Relaxed surfaces of Hf4TaC5 (R-3m)

Miller indices refer to the conventional cell with roughly a = 3.3 Å, c = 39.9 Å. A slab's termination, or an adsorbate's site, needn't be the most stable one. Unless it was free, the lattice is the bulk crystal's, which may come from another functional.

A (1 0 -1 10) slab (20 C, 16 Hf and 4 Ta atoms), relaxed in r2SCAN:
40
Lattice="3.252 0 0 0 16.277 0 0 0 21.9925" pbc="T T F"
C 0 3.262 7.492
C 0 6.568 7.515
C 0 16.236 7.503
Hf 1.626 1.613 7.57
Hf 1.626 4.913 7.58
Hf 1.626 8.199 7.623
C 0 9.885 7.575
C 0 12.952 7.608
Hf 1.626 14.61 7.638
Ta 1.626 11.419 7.782
C 1.626 1.609 9.792
Hf 0 3.261 9.816
C 1.626 4.896 9.813
C 1.626 8.178 9.846
C 1.626 11.452 9.846
C 1.626 14.597 9.842
Hf 0 16.258 9.836
Hf 0 6.525 9.859
Hf 0 9.776 9.923
Ta 0 13.056 9.922
Hf 1.626 1.628 12.069
C 0 3.226 12.147
Hf 1.626 4.879 12.133
Ta 1.626 14.625 12.071
C 0 16.229 12.146
C 0 6.508 12.179
Hf 1.626 8.143 12.176
C 0 9.795 12.201
Hf 1.626 11.423 12.156
C 0 13.084 12.15
Ta 0 16.262 14.21
C 1.626 1.519 14.417
Hf 0 3.205 14.37
Hf 0 6.491 14.412
Hf 0 9.791 14.423
Hf 0 13.071 14.354
C 1.626 14.729 14.385
C 1.626 4.836 14.478
C 1.626 8.142 14.501
C 1.626 11.445 14.489

A (1 0 -1 10) slab with O added as an adsorbate (40 C, 32 Hf, 1 O and 8 Ta atoms), relaxed in r2SCAN with the first 40 atoms held:
81
Lattice="6.5041 0 0 0 16.277 0 0 0 21.9925" pbc="T T F"
C 0 3.262 6.242
C 3.252 3.262 6.242
Hf 1.626 1.613 6.32
Hf 4.878 1.613 6.32
Hf 1.626 4.913 6.33
Hf 4.878 4.913 6.33
C 0 6.568 6.265
C 3.252 6.568 6.265
C 0 9.885 6.325
C 3.252 9.885 6.325
C 0 16.236 6.253
C 3.252 16.236 6.253
Hf 1.626 8.199 6.373
Hf 4.878 8.199 6.373
C 0 12.952 6.358
C 3.252 12.952 6.358
Hf 1.626 14.61 6.388
Hf 4.878 14.61 6.388
Ta 1.626 11.419 6.532
Ta 4.878 11.419 6.532
C 1.626 1.609 8.542
C 4.878 1.609 8.542
Hf 0 3.261 8.566
Hf 3.252 3.261 8.566
C 1.626 4.896 8.563
C 4.878 4.896 8.563
Hf 0 6.525 8.609
Hf 3.252 6.525 8.609
C 1.626 8.178 8.596
C 4.878 8.178 8.596
C 1.626 11.452 8.596
C 4.878 11.452 8.596
C 1.626 14.597 8.592
C 4.878 14.597 8.592
Hf 0 16.258 8.586
Hf 3.252 16.258 8.586
Hf 0 9.776 8.673
Hf 3.252 9.776 8.673
Ta 0 13.056 8.672
Ta 3.252 13.056 8.672
Hf 1.626 1.623 10.814
Hf 4.878 1.623 10.815
Ta 1.626 14.629 10.813
Ta 4.878 14.629 10.821
C 3.253 3.222 10.893
C 6.503 3.222 10.893
Hf 1.626 4.871 10.88
Hf 4.878 4.863 10.866
C 0.004 6.507 10.944
C 3.248 6.507 10.944
Hf 4.878 8.145 10.935
Hf 1.626 11.419 10.923
Hf 4.878 11.419 10.91
C 0 13.085 10.892
C 3.252 13.085 10.892
C 3.254 16.228 10.89
C 6.502 16.228 10.89
Hf 1.626 8.165 10.959
C 3.259 9.794 10.952
C 6.497 9.794 10.953
Ta 0.001 16.259 12.954
Ta 3.251 16.259 12.954
Hf 0.003 3.182 13.114
Hf 3.249 3.182 13.114
Hf 3.287 6.429 13.148
Hf 6.469 6.428 13.148
Hf 0.003 13.076 13.097
Hf 3.249 13.076 13.097
C 1.626 14.73 13.122
C 4.878 14.735 13.118
C 1.626 1.513 13.167
C 4.878 1.514 13.164
C 1.626 4.815 13.225
C 4.878 4.815 13.229
Hf 3.256 9.803 13.223
Hf 6.499 9.803 13.222
C 4.878 11.431 13.243
C 1.626 11.521 13.176
C 1.626 8.088 13.278
C 4.877 8.135 13.258
O 1.626 8.965 14.416

A (1 0 -1 10) slab with O added as an adsorbate (40 C, 32 Hf, 1 O and 8 Ta atoms), relaxed in r2SCAN with the first 40 atoms held:
81
Lattice="6.5041 0 0 0 16.277 0 0 0 21.9925" pbc="T T F"
C 0 3.262 6.242
C 3.252 3.262 6.242
Hf 1.626 1.613 6.32
Hf 4.878 1.613 6.32
Hf 1.626 4.913 6.33
Hf 4.878 4.913 6.33
C 0 6.568 6.265
C 3.252 6.568 6.265
C 0 9.885 6.325
C 3.252 9.885 6.325
C 0 16.236 6.253
C 3.252 16.236 6.253
Hf 1.626 8.199 6.373
Hf 4.878 8.199 6.373
C 0 12.952 6.358
C 3.252 12.952 6.358
Hf 1.626 14.61 6.388
Hf 4.878 14.61 6.388
Ta 1.626 11.419 6.532
Ta 4.878 11.419 6.532
C 1.626 1.609 8.542
C 4.878 1.609 8.542
Hf 0 3.261 8.566
Hf 3.252 3.261 8.566
C 1.626 4.896 8.563
C 4.878 4.896 8.563
Hf 0 6.525 8.609
Hf 3.252 6.525 8.609
C 1.626 8.178 8.596
C 4.878 8.178 8.596
C 1.626 11.452 8.596
C 4.878 11.452 8.596
C 1.626 14.597 8.592
C 4.878 14.597 8.592
Hf 0 16.258 8.586
Hf 3.252 16.258 8.586
Hf 0 9.776 8.673
Hf 3.252 9.776 8.673
Ta 0 13.056 8.672
Ta 3.252 13.056 8.672
Hf 1.604 1.625 10.845
Hf 4.886 1.63 10.828
Ta 1.612 14.626 10.824
Ta 4.885 14.627 10.809
C 0.004 3.232 10.895
C 3.249 3.233 10.897
Hf 1.629 4.884 10.883
Hf 4.887 4.886 10.876
C 0.002 6.509 10.93
C 3.255 6.512 10.929
Hf 1.628 8.146 10.925
Hf 4.88 8.146 10.925
C 0.002 9.796 10.95
C 3.254 9.796 10.949
Hf 1.628 11.423 10.908
Hf 4.88 11.423 10.904
C 3.252 13.079 10.894
C 6.503 13.081 10.895
C 0 16.214 10.894
C 3.247 16.226 10.887
Ta 3.317 16.233 12.934
Ta 6.485 16.245 13.009
C 4.806 1.508 13.097
Hf 3.294 3.248 13.1
Hf 0.004 13.062 13.107
Hf 3.253 13.063 13.097
C 1.63 14.733 13.146
C 4.901 14.719 13.134
C 1.689 1.527 13.215
Hf 0.008 3.228 13.156
C 1.63 4.836 13.227
C 4.896 4.835 13.229
Hf 0.007 6.505 13.164
Hf 3.257 6.505 13.16
C 1.633 8.143 13.248
C 4.883 8.141 13.248
Hf 0.005 9.792 13.171
Hf 3.255 9.793 13.173
C 1.632 11.442 13.233
C 4.885 11.445 13.239
O 0.758 1.47 14.303

A (1 0 -1 10) slab with O added as an adsorbate (40 C, 32 Hf, 1 O and 8 Ta atoms), relaxed in r2SCAN with the first 40 atoms held:
81
Lattice="6.5041 0 0 0 16.277 0 0 0 21.9925" pbc="T T F"
C 0 3.262 6.242
C 3.252 3.262 6.242
Hf 1.626 1.613 6.32
Hf 4.878 1.613 6.32
Hf 1.626 4.913 6.33
Hf 4.878 4.913 6.33
C 0 6.568 6.265
C 3.252 6.568 6.265
C 0 9.885 6.325
C 3.252 9.885 6.325
C 0 16.236 6.253
C 3.252 16.236 6.253
Hf 1.626 8.199 6.373
Hf 4.878 8.199 6.373
C 0 12.952 6.358
C 3.252 12.952 6.358
Hf 1.626 14.61 6.388
Hf 4.878 14.61 6.388
Ta 1.626 11.419 6.532
Ta 4.878 11.419 6.532
C 1.626 1.609 8.542
C 4.878 1.609 8.542
Hf 0 3.261 8.566
Hf 3.252 3.261 8.566
C 1.626 4.896 8.563
C 4.878 4.896 8.563
Hf 0 6.525 8.609
Hf 3.252 6.525 8.609
C 1.626 8.178 8.596
C 4.878 8.178 8.596
C 1.626 11.452 8.596
C 4.878 11.452 8.596
C 1.626 14.597 8.592
C 4.878 14.597 8.592
Hf 0 16.258 8.586
Hf 3.252 16.258 8.586
Hf 0 9.776 8.673
Hf 3.252 9.776 8.673
Ta 0 13.056 8.672
Ta 3.252 13.056 8.672
C 0 16.196 10.821
Hf 1.607 1.599 10.853
Hf 4.897 1.599 10.853
C 0 3.218 10.909
C 3.252 3.226 10.887
Hf 1.627 4.87 10.886
Hf 4.877 4.87 10.886
C 0 6.511 10.924
C 3.252 6.509 10.927
Hf 1.628 8.142 10.925
Hf 4.877 8.142 10.925
C 0 9.803 10.945
C 3.252 9.8 10.946
Hf 1.622 11.428 10.902
Hf 4.882 11.428 10.902
C 0 13.1 10.897
C 3.252 13.093 10.872
Ta 1.584 14.683 10.854
Ta 4.92 14.683 10.854
C 3.252 16.236 10.899
Ta 3.252 16.273 12.983
Hf 0 3.221 13.137
Hf 3.252 3.19 13.127
Hf 0 13.081 13.104
Hf 3.252 13.09 13.1
C 1.655 14.72 13.122
C 4.849 14.72 13.122
C 1.659 1.559 13.187
C 4.845 1.559 13.187
C 1.622 4.854 13.223
C 4.882 4.854 13.223
Hf 0 6.498 13.162
Hf 3.252 6.492 13.164
C 1.626 8.149 13.245
C 4.879 8.149 13.245
Hf 0 9.802 13.174
Hf 3.252 9.804 13.167
C 1.625 11.448 13.229
C 4.879 11.448 13.229
Ta 0 0.009 13.545
O 0 16.23 15.278
